Relaxed structures from a DFT study of these cases:
- a Si vacancy with added 2 H near the interface of SiO2 on 4H-SiC(11-20)
- a Si vacancy near the interface of SiO2 on 4H-SiC(11-20)

They can include metastable forms and reference structures, such as a clean host or a free molecule. Learned potentials proposed many of the starting structures, and made any amorphous part.

A periodic cell (C80H6O57Si105, charge +1, net moment 1 μB), relaxed in r2SCAN:
248
Lattice="10.6618 0 0 0 10.0772 0 0.455 0.5969 26.1351" pbc="T T T"
C 8.102 2.12 0.519
Si 2.804 0.164 0.615
C 2.824 2.085 0.582
C 6.417 9.525 0.611
Si 8.119 0.218 0.707
Si 4.569 5.195 0.713
C 4.55 7.084 0.658
C 10.048 7.228 0.738
Si 6.341 7.63 0.656
Si 1.02 2.64 0.764
Si 6.329 2.73 0.762
C 0.931 4.537 0.775
C 6.334 4.602 0.81
Si 9.919 5.359 0.777
C 1.085 9.52 0.752
Si 1.173 7.675 0.884
Si 9.02 2.735 2.129
Si 0.124 0.178 2.22
Si 5.447 0.157 2.156
Si 3.696 2.675 2.179
C 3.683 4.559 2.237
C 7.268 7.114 2.219
Si 3.718 7.719 2.246
Si 9.044 7.777 2.228
C 3.673 9.623 2.193
C 9.013 9.665 2.226
C 5.46 2.044 2.255
C 0.119 2.062 2.26
C 9.025 4.626 2.265
Si 1.909 5.169 2.282
Si 7.247 5.23 2.3
C 1.981 7.039 2.37
Si 2.8 0.173 3.743
C 2.793 2.065 3.738
C 8.132 2.094 3.718
C 6.355 9.622 3.723
Si 8.126 0.201 3.753
Si 1.012 2.686 3.789
Si 6.35 2.688 3.776
C 1.015 4.567 3.817
C 6.347 4.578 3.81
Si 4.575 5.206 3.775
Si 9.909 5.22 3.799
C 4.61 7.105 3.774
C 9.913 7.121 3.782
Si 1.034 7.725 3.82
Si 6.377 7.738 3.759
C 1.026 9.615 3.763
Si 0.132 0.174 5.304
Si 5.463 0.172 5.28
C 0.127 2.064 5.326
C 5.462 2.065 5.314
Si 3.683 2.689 5.287
Si 9.016 2.699 5.286
C 3.686 4.578 5.316
C 9.016 4.585 5.331
Si 1.912 5.209 5.334
Si 7.24 5.215 5.329
C 1.92 7.104 5.349
C 7.252 7.11 5.309
Si 3.698 7.729 5.305
Si 9.022 7.74 5.312
C 3.688 9.618 5.292
C 9.013 9.63 5.298
Si 2.797 0.172 6.832
Si 8.127 0.177 6.836
C 2.793 2.066 6.833
C 8.126 2.071 6.837
Si 6.349 2.692 6.849
Si 4.576 5.211 6.849
C 4.583 7.106 6.844
Si 6.358 7.733 6.84
C 6.351 9.62 6.832
Si 1.017 2.692 6.859
C 1.02 4.58 6.874
C 6.351 4.58 6.866
Si 9.912 5.218 6.855
C 9.913 7.111 6.854
Si 1.028 7.733 6.867
C 1.02 9.621 6.851
C 5.455 2.066 8.393
C 10.788 2.071 8.409
Si 3.677 2.69 8.37
Si 9.015 2.696 8.38
C 3.682 4.578 8.389
C 9.019 4.584 8.395
Si 1.911 5.214 8.403
Si 7.245 5.216 8.392
C 1.916 7.109 8.404
C 7.249 7.109 8.383
Si 3.692 7.73 8.374
Si 9.024 7.732 8.385
C 3.683 9.617 8.379
C 9.015 9.62 8.38
Si 5.458 10.248 8.373
Si 10.791 10.253 8.389
C 2.786 2.063 9.907
C 8.114 2.057 9.915
Si 6.346 2.695 9.925
C 6.342 4.58 9.926
Si 4.575 5.21 9.918
Si 9.928 5.227 9.933
C 4.587 7.101 9.905
C 9.921 7.114 9.93
Si 1.032 7.736 9.937
Si 6.361 7.73 9.912
C 1.014 9.627 9.937
C 6.344 9.618 9.92
Si 2.791 10.246 9.916
Si 8.12 10.247 9.91
Si 1.011 2.697 9.95
C 1.03 4.583 9.957
C 8.91 4.502 11.309
Si 3.671 2.687 11.427
C 7.275 7.112 11.45
Si 3.703 7.715 11.432
C 5.445 2.067 11.481
C 10.78 2.085 11.526
Si 9.001 2.668 11.463
C 3.704 4.567 11.463
Si 1.94 5.216 11.482
Si 7.226 5.223 11.467
C 1.928 7.107 11.471
Si 9.043 7.759 11.456
C 3.681 9.604 11.46
C 9.004 9.639 11.452
Si 5.444 10.249 11.455
Si 10.788 10.262 11.479
C 2.763 2.025 12.921
C 4.65 7.045 12.913
C 8.072 2.038 13.004
Si 6.333 2.699 13.008
C 6.365 4.572 13.03
Si 4.596 5.167 13.006
H 9.848 6.144 12.977
C 9.938 7.229 13.02
Si 6.387 7.742 12.963
Si 1.083 7.753 13.023
C 1.009 9.629 13.021
C 6.308 9.631 12.994
Si 2.778 10.233 12.992
Si 8.088 10.225 12.993
Si 1.043 2.714 13.071
C 1.222 4.579 13.085
H 10.843 4.895 13.127
Si 3.559 2.615 14.442
Si 8.986 2.716 14.435
Si 3.875 7.681 14.421
Si 7.27 5.313 14.505
C 2.093 7.223 14.547
C 7.258 7.167 14.516
C 3.725 9.542 14.507
C 8.982 9.588 14.492
Si 10.705 10.223 14.525
C 5.369 2.03 14.619
C 10.737 2.041 14.589
C 3.756 4.5 14.613
C 8.957 4.56 14.598
Si 2.038 5.333 14.624
Si 9.012 7.736 14.555
Si 5.488 10.203 14.597
H 8.499 9.993 15.389
H 2.892 2.09 15.65
O 0.982 5.073 15.827
O 9.722 6.944 15.85
O 4.76 7.263 15.761
O 3.066 9.503 15.81
O 5.531 2.687 15.864
O 6.431 5.01 15.881
Si 10.043 5.339 15.903
O 0.569 9.475 15.877
O 6.213 9.455 15.861
O 8.466 2.327 15.965
O 0.349 2.449 15.986
Si 4.989 4.298 16.015
Si 6.304 7.806 16.006
Si 1.79 8.417 15.984
Si 9.695 2.818 16.947
O 9.61 4.443 17.201
O 4.342 4.575 17.443
O 6.952 7.46 17.447
O 1.673 7.606 17.359
O 9.695 2.083 18.345
Si 7.174 8.107 18.939
Si 4.551 4.26 19.016
Si 1.739 7.784 18.968
O 8.617 8.855 18.974
O 5.863 9.042 19.141
O 3.319 8.021 19.224
O 3.993 2.796 19.302
O 6.122 4.308 19.355
O 0.638 8.911 19.357
O 3.718 10.417 19.628
O 1.403 6.46 19.843
Si 9.32 2.109 19.919
O 3.751 5.317 19.905
Si 4.418 9.01 19.865
Si 9.841 9.198 20.007
O 7.766 2.44 20.145
O 7.198 7.069 20.166
Si 3.295 1.724 20.261
O 1.704 1.972 20.255
O 9.691 0.653 20.458
O 10.17 3.202 20.743
Si 6.877 3.681 20.65
Si 2.468 5.693 20.81
Si 0.993 2.964 21.317
O 7.743 4.846 21.338
O 1.758 4.383 21.409
O 9.727 8.389 21.39
O 4.617 8.63 21.42
Si 7.181 6.33 21.609
O 5.796 3.23 21.738
O 3.709 1.767 21.818
O 3.022 6.606 22.031
O 5.661 6.335 22.181
Si 4.419 7.353 22.395
Si 4.999 2.198 22.671
O 8.119 6.985 22.75
O 1.011 2.285 22.796
Si 8.992 8.342 22.822
O 5.903 0.915 22.984
O 7.995 9.569 23.131
Si 7.196 0.657 23.918
O 8.079 2.023 23.924
O 4.419 7.888 23.915
O 4.543 2.903 24.039
O 10.043 3.774 24.047
O 10.14 8.275 23.968
Si 0.857 3.128 24.165
O 2.224 4.017 24.34
O 7.59 4.56 24.432
Si 8.644 3.303 24.738
Si 3.64 3.669 25.118
Si 3.964 8.353 25.379
Si 10.305 8.981 25.403
O 6.477 10.473 25.379
O 4.315 5.099 25.53
Si 7.767 5.797 25.497
O 7.448 7.422 25.463
O 0.971 9.958 25.528
O 3.873 9.993 25.479
O 9.152 10.116 25.524
O 0.756 2.451 25.64
H 6.013 2.881 25.737
O 9.376 5.654 25.678
O 2.475 7.745 25.704
H 1.913 5.53 26.039

A periodic cell (C80H6O57Si105, charge +2), relaxed in r2SCAN:
248
Lattice="10.6618 0 0 0 10.0772 0 0.455 0.5969 26.1351" pbc="T T T"
C 8.101 2.124 0.515
Si 2.806 0.172 0.607
C 2.823 2.091 0.58
Si 6.341 7.632 0.649
C 6.415 9.531 0.601
Si 8.121 0.226 0.702
Si 4.568 5.2 0.704
C 4.549 7.09 0.654
C 10.047 7.232 0.736
C 1.082 9.527 0.743
Si 1.019 2.644 0.756
Si 6.329 2.736 0.755
C 0.929 4.541 0.771
C 6.333 4.607 0.804
Si 9.917 5.362 0.77
Si 1.171 7.673 0.879
Si 5.447 0.163 2.149
Si 9.018 2.738 2.123
Si 0.121 0.181 2.218
Si 3.695 2.68 2.173
C 3.681 4.564 2.233
C 7.267 7.119 2.215
Si 3.719 7.725 2.238
Si 9.042 7.781 2.224
C 3.671 9.628 2.188
C 9.011 9.669 2.224
C 0.118 2.065 2.256
C 5.46 2.05 2.251
C 9.023 4.629 2.263
Si 1.908 5.173 2.273
Si 7.244 5.234 2.291
C 1.981 7.046 2.368
Si 2.801 0.179 3.738
Si 8.123 0.206 3.749
C 2.793 2.07 3.736
C 8.131 2.098 3.716
C 6.354 9.626 3.719
Si 1.012 2.69 3.783
Si 6.349 2.694 3.772
C 1.014 4.572 3.812
C 6.346 4.582 3.807
Si 4.574 5.211 3.769
Si 9.911 5.226 3.792
C 4.608 7.11 3.771
C 9.913 7.124 3.778
Si 1.034 7.731 3.815
Si 6.376 7.742 3.753
C 1.026 9.619 3.758
Si 0.132 0.179 5.298
Si 5.462 0.176 5.275
C 0.126 2.069 5.322
C 5.461 2.069 5.312
Si 3.682 2.694 5.283
Si 9.017 2.701 5.281
C 3.684 4.583 5.314
C 9.013 4.587 5.33
Si 1.912 5.215 5.325
Si 7.238 5.222 5.322
C 1.92 7.109 5.345
C 7.25 7.115 5.306
Si 3.698 7.735 5.299
Si 9.021 7.745 5.305
C 3.686 9.623 5.289
C 9.012 9.634 5.295
Si 2.798 0.177 6.828
Si 8.124 0.179 6.831
C 2.792 2.072 6.832
C 8.123 2.074 6.834
Si 6.347 2.696 6.847
Si 4.574 5.219 6.842
Si 9.918 5.228 6.843
C 4.582 7.111 6.841
C 9.913 7.117 6.848
Si 6.356 7.738 6.834
C 1.019 9.627 6.847
C 6.349 9.625 6.83
Si 1.015 2.695 6.853
C 1.02 4.583 6.867
C 6.348 4.585 6.862
Si 1.029 7.74 6.858
C 5.452 2.07 8.391
C 10.786 2.075 8.407
Si 3.675 2.693 8.369
Si 9.012 2.692 8.377
C 3.684 4.582 8.388
C 9.006 4.58 8.384
Si 1.912 5.222 8.387
Si 7.236 5.225 8.385
C 1.917 7.114 8.399
C 7.247 7.113 8.381
Si 3.693 7.738 8.368
Si 9.022 7.737 8.377
C 3.682 9.623 8.377
C 9.014 9.624 8.376
Si 5.457 10.251 8.37
Si 10.79 10.257 8.383
C 2.783 2.067 9.909
C 8.104 2.057 9.907
Si 1.01 2.693 9.946
Si 6.333 2.689 9.932
C 1.028 4.584 9.94
C 6.337 4.576 9.925
Si 4.564 5.229 9.914
Si 9.935 5.237 9.915
C 4.588 7.11 9.903
C 9.923 7.116 9.918
Si 1.033 7.746 9.924
Si 6.365 7.735 9.913
C 1.012 9.632 9.933
C 6.34 9.622 9.921
Si 2.791 10.25 9.915
Si 8.117 10.239 9.911
C 8.892 4.48 11.237
Si 3.66 2.684 11.434
Si 1.917 5.247 11.445
C 7.28 7.114 11.449
Si 3.71 7.723 11.435
C 5.44 2.07 11.488
C 10.775 2.084 11.519
Si 8.996 2.652 11.473
C 3.701 4.566 11.48
Si 7.222 5.232 11.476
C 1.931 7.122 11.464
Si 9.052 7.752 11.451
C 3.677 9.613 11.462
C 9.005 9.634 11.452
Si 5.442 10.251 11.462
Si 10.787 10.257 11.476
C 2.758 2.041 12.936
H 10.045 6.125 12.905
C 4.651 7.047 12.912
C 8.072 2.034 13.008
Si 6.323 2.691 13.038
C 6.375 4.571 13.031
Si 4.603 5.172 13.025
C 9.977 7.21 12.999
Si 6.39 7.742 12.97
Si 1.097 7.769 13.023
C 1.01 9.638 13.02
C 6.303 9.63 12.998
Si 2.774 10.232 13.005
Si 8.082 10.216 12.995
Si 0.994 2.7 13.079
C 1.387 4.524 13.066
H 9.366 4.822 13.549
Si 3.875 7.685 14.424
Si 3.573 2.612 14.467
Si 8.944 2.692 14.483
C 8.979 4.547 14.53
Si 7.27 5.299 14.527
C 2.09 7.221 14.55
C 7.265 7.157 14.515
Si 9.027 7.695 14.545
C 3.719 9.537 14.513
C 8.988 9.556 14.477
Si 10.703 10.207 14.53
C 5.362 2.038 14.602
C 10.711 2.03 14.614
C 3.77 4.504 14.617
Si 5.469 10.216 14.605
Si 2.052 5.349 14.652
H 8.497 9.934 15.383
H 2.865 2.111 15.66
O 0.965 5.025 15.799
O 9.725 6.901 15.838
O 4.77 7.266 15.752
O 3.067 9.491 15.824
O 5.51 2.688 15.89
O 6.44 5.008 15.899
Si 10.02 5.29 15.9
O 0.566 9.463 15.878
O 6.216 9.462 15.852
O 8.453 2.278 16.003
O 0.335 2.413 15.998
Si 5.003 4.281 16.047
Si 6.311 7.814 16.009
Si 1.791 8.41 16.002
Si 9.681 2.782 16.978
O 9.6 4.408 17.203
O 6.963 7.467 17.444
O 1.662 7.587 17.363
O 4.336 4.6 17.454
O 9.711 2.052 18.372
Si 7.172 8.112 18.943
Si 4.543 4.266 19.027
Si 1.731 7.779 18.977
O 8.613 8.864 18.977
O 5.855 9.039 19.134
O 3.311 8.021 19.217
O 3.988 2.798 19.295
O 6.116 4.312 19.36
O 0.631 8.911 19.353
O 3.711 10.417 19.625
Si 9.316 2.096 19.945
O 3.741 5.316 19.922
O 1.394 6.46 19.856
Si 4.41 9.01 19.86
Si 9.837 9.194 20.014
O 7.762 2.439 20.143
O 7.199 7.073 20.169
Si 3.29 1.726 20.255
O 1.699 1.978 20.252
O 9.683 0.642 20.491
Si 6.876 3.682 20.65
O 10.161 3.195 20.762
Si 2.457 5.693 20.825
Si 0.99 2.962 21.322
O 7.743 4.846 21.338
O 1.746 4.384 21.424
O 9.725 8.369 21.389
O 4.611 8.628 21.415
Si 7.176 6.329 21.608
O 5.799 3.229 21.742
O 3.704 1.772 21.813
O 3.013 6.609 22.044
O 5.656 6.332 22.178
Si 4.416 7.353 22.39
Si 4.994 2.197 22.665
O 1.013 2.276 22.8
O 8.109 6.981 22.758
Si 8.989 8.334 22.819
O 5.895 0.91 22.98
O 7.998 9.567 23.134
Si 7.191 0.655 23.906
O 8.074 2.021 23.924
O 4.425 7.891 23.912
O 4.543 2.898 24.04
O 10.042 3.775 24.046
O 10.139 8.271 23.967
Si 0.856 3.126 24.161
O 2.219 4.019 24.343
O 7.586 4.561 24.429
Si 8.642 3.304 24.727
Si 3.639 3.672 25.109
Si 3.964 8.358 25.369
Si 10.3 8.978 25.397
O 6.477 10.477 25.376
O 4.313 5.103 25.526
Si 7.765 5.801 25.486
O 7.449 7.427 25.461
O 0.973 9.96 25.532
O 3.872 9.998 25.476
O 9.162 10.124 25.525
O 0.754 2.451 25.638
H 6.012 2.88 25.732
O 9.373 5.658 25.675
O 2.474 7.751 25.701
H 1.909 5.533 26.032

A periodic cell (C80H6O57Si105, charge +2), relaxed in r2SCAN:
248
Lattice="10.6618 0 0 0 10.0772 0 0.455 0.5969 26.1351" pbc="T T T"
C 8.096 2.124 0.522
Si 2.803 0.174 0.611
C 2.818 2.091 0.583
C 6.41 9.53 0.605
Si 8.118 0.227 0.709
Si 4.562 5.2 0.709
C 4.543 7.089 0.658
C 10.043 7.23 0.742
Si 6.336 7.63 0.654
C 1.078 9.526 0.749
Si 1.013 2.643 0.757
Si 6.323 2.735 0.759
C 0.924 4.54 0.778
C 6.327 4.606 0.811
Si 9.911 5.36 0.779
Si 1.167 7.67 0.887
Si 9.013 2.736 2.131
Si 0.118 0.18 2.229
Si 5.445 0.162 2.156
Si 3.69 2.679 2.177
C 3.677 4.563 2.239
C 7.264 7.117 2.22
Si 3.716 7.722 2.244
Si 9.039 7.778 2.233
C 3.668 9.626 2.192
C 9.008 9.667 2.231
C 5.455 2.049 2.256
C 0.114 2.063 2.26
C 9.019 4.627 2.272
Si 1.902 5.171 2.282
Si 7.239 5.232 2.299
C 1.978 7.043 2.374
Si 2.801 0.176 3.747
C 2.79 2.067 3.741
C 8.128 2.095 3.723
C 6.352 9.623 3.723
Si 8.122 0.203 3.76
Si 1.009 2.688 3.79
Si 6.346 2.691 3.778
C 1.011 4.568 3.822
C 6.343 4.579 3.815
Si 4.57 5.208 3.776
Si 9.905 5.221 3.805
C 4.606 7.107 3.775
C 9.911 7.121 3.785
Si 1.033 7.726 3.826
Si 6.374 7.738 3.762
C 1.025 9.616 3.764
Si 0.131 0.175 5.311
Si 5.461 0.172 5.285
C 0.124 2.064 5.329
C 5.46 2.064 5.317
Si 3.681 2.691 5.289
Si 9.014 2.7 5.29
C 3.683 4.579 5.32
C 9.013 4.585 5.344
Si 1.91 5.21 5.338
Si 7.237 5.216 5.332
C 7.25 7.11 5.311
Si 3.698 7.729 5.309
Si 9.021 7.739 5.318
C 3.687 9.618 5.294
C 9.012 9.629 5.301
C 1.92 7.104 5.353
Si 2.797 0.172 6.838
Si 8.126 0.176 6.843
C 2.792 2.065 6.836
C 8.125 2.07 6.842
C 4.583 7.105 6.846
Si 6.358 7.731 6.844
C 6.352 9.619 6.833
Si 1.017 2.692 6.861
Si 6.349 2.693 6.852
C 1.02 4.578 6.88
C 6.351 4.58 6.871
Si 4.575 5.212 6.852
Si 9.915 5.22 6.868
C 9.913 7.11 6.858
Si 1.029 7.732 6.872
C 1.02 9.62 6.852
C 5.453 2.063 8.395
C 10.787 2.068 8.412
Si 3.677 2.69 8.372
Si 9.016 2.693 8.386
C 3.683 4.576 8.393
C 9.016 4.579 8.418
Si 1.911 5.214 8.409
Si 7.244 5.217 8.399
C 1.917 7.107 8.407
C 7.251 7.106 8.385
Si 3.694 7.728 8.379
Si 9.026 7.729 8.391
C 3.684 9.615 8.38
C 9.017 9.617 8.382
Si 5.458 10.246 8.377
Si 10.791 10.252 8.394
C 2.784 2.06 9.909
C 8.113 2.055 9.915
Si 6.346 2.693 9.926
C 6.345 4.576 9.928
Si 4.577 5.21 9.921
C 4.59 7.099 9.906
C 9.924 7.11 9.934
Si 1.036 7.734 9.941
Si 6.364 7.726 9.916
C 1.015 9.624 9.938
C 6.346 9.615 9.92
Si 2.792 10.243 9.921
Si 8.121 10.243 9.914
Si 1.011 2.695 9.953
C 1.031 4.58 9.964
Si 9.935 5.229 9.969
Si 3.671 2.684 11.427
C 8.905 4.495 11.361
C 7.278 7.106 11.45
Si 3.707 7.713 11.436
C 5.443 2.06 11.479
C 10.779 2.083 11.527
Si 8.997 2.66 11.472
C 3.708 4.564 11.463
Si 1.95 5.216 11.484
Si 7.223 5.218 11.481
C 1.934 7.106 11.471
Si 9.046 7.758 11.458
C 3.683 9.6 11.461
C 9.006 9.636 11.451
Si 5.446 10.245 11.457
Si 10.79 10.259 11.483
C 2.766 2.021 12.925
C 4.652 7.041 12.914
C 8.062 2.022 12.993
Si 6.327 2.691 13.006
C 6.355 4.561 13.024
Si 4.595 5.162 13.011
H 9.868 6.157 12.979
C 9.951 7.24 13.012
Si 6.39 7.736 12.964
Si 1.093 7.755 13.025
C 1.014 9.63 13.02
C 6.307 9.624 12.993
Si 2.785 10.231 12.996
Si 8.087 10.218 12.993
Si 1.046 2.718 13.07
C 1.24 4.58 13.083
H 10.865 4.903 13.128
Si 3.561 2.612 14.45
Si 8.982 2.714 14.408
Si 3.884 7.674 14.428
C 8.974 4.556 14.493
Si 7.283 5.304 14.48
C 2.1 7.222 14.548
C 7.264 7.162 14.509
Si 9.016 7.739 14.542
C 3.726 9.537 14.513
C 8.984 9.589 14.49
Si 10.712 10.221 14.525
C 5.368 2.02 14.626
C 10.734 2.038 14.584
C 3.768 4.496 14.618
Si 2.056 5.329 14.623
Si 5.497 10.195 14.603
H 8.503 9.995 15.388
H 2.888 2.087 15.655
O 0.986 5.059 15.811
Si 10.049 5.336 15.836
O 9.732 6.937 15.82
O 4.77 7.254 15.762
O 3.072 9.503 15.81
O 8.45 2.324 15.931
O 5.54 2.679 15.864
O 6.459 4.996 15.864
O 6.223 9.445 15.86
O 0.575 9.474 15.875
O 0.332 2.446 15.976
Si 5.012 4.295 16.019
Si 6.315 7.795 16.009
Si 1.794 8.415 15.991
Si 9.665 2.824 16.923
O 9.559 4.454 17.119
O 4.368 4.583 17.442
O 6.965 7.448 17.446
O 1.677 7.599 17.358
O 9.664 2.119 18.332
Si 7.181 8.1 18.939
Si 4.561 4.266 19.019
Si 1.743 7.78 18.97
O 8.622 8.852 18.968
O 5.868 9.031 19.133
O 3.321 8.026 19.219
O 3.991 2.805 19.298
O 6.131 4.306 19.364
O 0.641 8.908 19.35
O 3.735 10.423 19.621
O 1.407 6.457 19.845
Si 9.317 2.119 19.914
O 3.762 5.326 19.904
Si 4.424 9.01 19.86
Si 9.845 9.202 19.998
O 1.705 1.967 20.248
O 7.764 2.435 20.168
O 7.209 7.067 20.17
Si 3.298 1.726 20.253
O 9.703 0.662 20.433
O 10.175 3.21 20.732
Si 6.879 3.682 20.663
Si 2.475 5.692 20.809
Si 0.997 2.965 21.306
O 1.771 4.377 21.406
O 7.747 4.845 21.351
O 9.729 8.405 21.39
O 4.621 8.632 21.416
Si 7.187 6.331 21.612
O 3.704 1.77 21.814
O 5.794 3.237 21.751
O 3.026 6.604 22.034
O 5.669 6.341 22.189
Si 4.422 7.356 22.39
Si 4.99 2.2 22.669
O 1.004 2.29 22.791
O 8.128 6.986 22.754
Si 8.995 8.346 22.817
O 5.893 0.915 22.986
O 7.995 9.569 23.141
Si 7.188 0.658 23.91
O 8.074 2.022 23.931
O 4.417 7.893 23.914
O 4.535 2.896 24.045
O 10.037 3.781 24.049
O 10.142 8.279 23.969
Si 0.851 3.132 24.157
O 2.214 4.024 24.344
O 7.58 4.562 24.434
Si 8.638 3.307 24.731
Si 3.633 3.674 25.111
Si 3.958 8.358 25.372
Si 10.296 8.976 25.403
O 6.476 10.477 25.382
O 4.308 5.103 25.53
Si 7.76 5.802 25.492
O 7.444 7.427 25.464
O 0.966 9.965 25.543
O 3.866 9.998 25.48
O 9.158 10.123 25.533
O 0.751 2.454 25.635
H 6.009 2.88 25.736
O 9.367 5.658 25.683
O 2.467 7.753 25.706
H 1.903 5.533 26.04

A periodic cell (C80H6O57Si105, charge +1, net moment 1 μB), relaxed in r2SCAN:
248
Lattice="10.6618 0 0 0 10.0772 0 0.455 0.5969 26.1351" pbc="T T T"
C 8.099 2.122 0.516
Si 2.8 0.166 0.613
C 2.82 2.087 0.581
C 6.414 9.528 0.608
Si 8.115 0.221 0.704
Si 4.566 5.198 0.71
C 4.547 7.087 0.656
C 10.045 7.23 0.736
Si 6.338 7.632 0.654
Si 1.016 2.644 0.763
Si 6.326 2.733 0.759
C 0.928 4.54 0.773
C 6.331 4.604 0.807
Si 9.916 5.362 0.774
C 1.081 9.523 0.75
Si 1.17 7.678 0.881
Si 9.016 2.738 2.127
Si 0.12 0.181 2.217
Si 5.443 0.159 2.153
Si 3.693 2.678 2.177
C 3.679 4.562 2.234
C 7.265 7.117 2.216
Si 3.714 7.722 2.243
Si 9.041 7.78 2.225
C 3.669 9.626 2.191
C 9.009 9.668 2.223
C 5.457 2.047 2.252
C 0.115 2.065 2.259
C 9.021 4.629 2.261
Si 1.906 5.173 2.279
Si 7.243 5.233 2.296
C 1.978 7.043 2.368
Si 2.796 0.177 3.741
Si 8.122 0.204 3.75
C 2.789 2.069 3.736
C 8.128 2.097 3.716
C 6.351 9.625 3.72
Si 1.007 2.69 3.787
Si 6.346 2.692 3.774
C 1.011 4.571 3.814
C 6.343 4.581 3.807
Si 4.571 5.209 3.772
Si 9.905 5.223 3.795
C 4.606 7.108 3.772
C 9.91 7.124 3.778
Si 1.031 7.729 3.816
Si 6.374 7.741 3.756
C 1.022 9.618 3.76
Si 0.128 0.178 5.301
Si 5.459 0.175 5.277
C 0.122 2.068 5.324
C 5.457 2.068 5.311
Si 3.679 2.693 5.284
Si 9.012 2.702 5.283
C 3.681 4.582 5.313
C 9.011 4.588 5.325
Si 1.908 5.213 5.33
Si 7.236 5.218 5.324
C 1.917 7.108 5.345
C 7.248 7.113 5.306
Si 3.695 7.733 5.301
Si 9.018 7.743 5.307
C 3.684 9.622 5.289
C 9.009 9.634 5.295
Si 2.793 0.177 6.83
Si 8.123 0.18 6.833
C 2.788 2.071 6.831
C 8.12 2.075 6.835
Si 6.344 2.696 6.846
Si 4.571 5.216 6.845
Si 9.907 5.221 6.847
C 4.58 7.11 6.841
C 9.91 7.115 6.848
Si 6.354 7.736 6.836
C 1.016 9.626 6.849
C 6.347 9.624 6.829
Si 1.012 2.696 6.857
C 1.016 4.584 6.87
C 6.346 4.584 6.862
Si 1.024 7.738 6.862
C 5.449 2.069 8.391
C 10.782 2.076 8.409
Si 3.672 2.695 8.368
Si 9.008 2.699 8.378
C 3.677 4.583 8.386
C 9.013 4.586 8.383
Si 1.906 5.22 8.397
Si 7.24 5.219 8.386
C 1.914 7.114 8.4
C 7.247 7.112 8.379
Si 3.69 7.735 8.371
Si 9.022 7.736 8.379
C 3.68 9.623 8.377
C 9.012 9.624 8.376
Si 5.455 10.252 8.371
Si 10.787 10.259 8.387
C 2.779 2.069 9.907
C 8.107 2.058 9.915
Si 6.337 2.696 9.924
C 6.334 4.582 9.922
Si 4.569 5.218 9.912
Si 9.921 5.229 9.917
C 4.587 7.107 9.901
C 9.921 7.115 9.919
Si 1.03 7.744 9.93
Si 6.362 7.733 9.91
C 1.01 9.634 9.935
C 6.341 9.621 9.918
Si 8.117 10.247 9.909
Si 2.788 10.252 9.915
Si 1.005 2.703 9.95
C 1.024 4.589 9.951
C 8.901 4.5 11.279
Si 3.659 2.695 11.428
C 7.278 7.113 11.446
Si 3.706 7.722 11.43
Si 9.051 7.752 11.448
C 9.005 9.636 11.45
C 5.436 2.069 11.482
C 10.77 2.091 11.525
Si 8.991 2.668 11.465
C 3.7 4.574 11.463
Si 1.925 5.237 11.47
Si 7.221 5.224 11.459
C 1.931 7.122 11.463
C 3.679 9.612 11.46
Si 5.443 10.251 11.455
Si 10.786 10.267 11.479
C 2.748 2.042 12.926
H 10.044 6.13 12.896
C 4.649 7.048 12.91
C 8.065 2.031 13.014
Si 6.325 2.697 13.009
C 6.366 4.57 13.029
Si 4.595 5.172 13.008
C 9.975 7.214 12.996
Si 6.389 7.736 12.962
Si 1.098 7.773 13.018
C 1.014 9.643 13.02
C 6.306 9.627 12.993
Si 2.778 10.246 12.994
Si 8.087 10.216 12.991
Si 1.001 2.73 13.082
C 1.319 4.567 13.086
H 9.377 4.813 13.548
Si 3.549 2.63 14.444
Si 3.877 7.686 14.421
Si 8.95 2.691 14.481
C 8.984 4.547 14.531
Si 7.276 5.291 14.516
C 7.264 7.15 14.511
Si 9.029 7.695 14.537
C 3.724 9.545 14.507
C 8.99 9.553 14.475
Si 10.703 10.216 14.525
C 5.358 2.031 14.618
C 10.713 2.033 14.603
C 3.759 4.512 14.617
Si 2.028 5.351 14.638
C 2.092 7.232 14.55
Si 5.486 10.204 14.595
H 8.503 9.938 15.379
H 2.881 2.107 15.652
O 0.972 5.053 15.828
O 9.717 6.904 15.84
O 4.77 7.264 15.755
O 3.065 9.511 15.811
O 5.521 2.682 15.866
O 6.444 4.991 15.893
Si 10.024 5.293 15.9
O 0.565 9.473 15.88
O 6.221 9.454 15.853
O 8.452 2.281 16.004
O 0.336 2.427 16
Si 4.992 4.298 16.022
Si 6.315 7.805 16
Si 1.791 8.422 15.988
Si 9.685 2.789 16.971
O 9.596 4.413 17.207
O 4.343 4.579 17.448
O 6.958 7.463 17.445
O 1.674 7.609 17.36
O 9.702 2.059 18.371
Si 7.173 8.109 18.939
Si 4.551 4.256 19.02
Si 1.738 7.782 18.97
O 8.616 8.858 18.979
O 5.861 9.043 19.139
O 3.319 8.016 19.224
O 3.996 2.788 19.297
O 6.123 4.302 19.358
O 0.637 8.908 19.361
O 3.71 10.412 19.631
O 1.402 6.456 19.843
Si 9.318 2.097 19.941
O 3.749 5.307 19.914
Si 4.417 9.007 19.865
Si 9.84 9.192 20.015
O 7.764 2.433 20.159
O 7.195 7.071 20.167
Si 3.294 1.722 20.259
O 1.703 1.976 20.256
O 9.689 0.643 20.486
Si 6.877 3.68 20.655
O 10.165 3.195 20.761
Si 2.465 5.691 20.813
Si 0.993 2.963 21.323
O 7.744 4.847 21.337
O 1.752 4.384 21.416
O 9.726 8.371 21.391
O 4.618 8.628 21.419
Si 7.177 6.33 21.608
O 5.794 3.236 21.745
O 3.709 1.769 21.816
O 3.019 6.608 22.032
O 5.658 6.331 22.18
Si 4.417 7.353 22.394
Si 4.997 2.199 22.672
O 1.015 2.28 22.801
O 8.111 6.984 22.754
Si 8.989 8.338 22.823
O 5.902 0.916 22.981
O 7.995 9.569 23.128
Si 7.195 0.656 23.915
O 8.077 2.023 23.923
O 4.418 7.889 23.914
O 4.539 2.899 24.042
O 10.041 3.773 24.045
O 10.137 8.274 23.968
Si 0.856 3.127 24.167
O 2.22 4.019 24.341
O 7.587 4.561 24.43
Si 8.642 3.304 24.736
Si 3.637 3.67 25.118
Si 3.961 8.356 25.377
Si 10.302 8.983 25.401
O 6.474 10.472 25.375
O 4.313 5.101 25.527
Si 7.764 5.799 25.493
O 7.445 7.424 25.461
O 0.967 9.961 25.526
O 3.87 9.996 25.477
O 9.149 10.118 25.522
O 0.752 2.453 25.641
H 6.01 2.882 25.735
O 9.373 5.657 25.674
O 2.472 7.748 25.702
H 1.91 5.532 26.037
